Relaxed crystal structures

SnTaS3 (Pnma), relaxed in r2SCAN+rVV10:
{"group": "Pnma", "cell": {"a": 8.739, "b": 3.505, "c": 14.096}, "sites": [["Sn", "4c", 0.034, 0.25, 0.1679], ["Ta", "4c", 0.1375, 0.25, 0.5467], ["S", "4c", 0.0322, 0.25, 0.3858], ["S", "4c", 0.1774, 0.25, 0.9976], ["S", "4c", 0.2597, 0.25, 0.7071]]}

ThSnS3 (Pnma), relaxed in r2SCAN+rVV10:
{"group": "Pnma", "cell": {"a": 10.124, "b": 4.142, "c": 13.705}, "sites": [["Sn", "4c", 0.0357, 0.25, 0.1645], ["Th", "4c", 0.1779, 0.25, 0.5399], ["S", "4c", -0.0157, 0.25, 0.3927], ["S", "4c", 0.1547, 0.25, 0.9873], ["S", "4c", 0.3105, 0.25, 0.7141]]}

Hf2Sn2S5 (C2/m), relaxed in r2SCAN+rVV10:
{"group": "C2/m", "cell": {"a": 13.158, "b": 3.61, "c": 19.387, "beta": 108.43}, "sites": [["Hf", "4i", 0.3406, 0, 0.0759], ["Hf", "4i", 0.0212, 0, 0.2277], ["S", "4i", 0.4974, 0, 0.6843], ["S", "4i", 0.1793, 0, 0.8373], ["S", "4i", 0.8602, 0, 0.989], ["S", "4i", 0.5414, 0, 0.1412], ["S", "4i", 0.2241, 0, 0.2911], ["Sn", "4i", 0.7107, 0, 0.3814], ["Sn", "4i", 0.1024, 0, 0.4839]]}
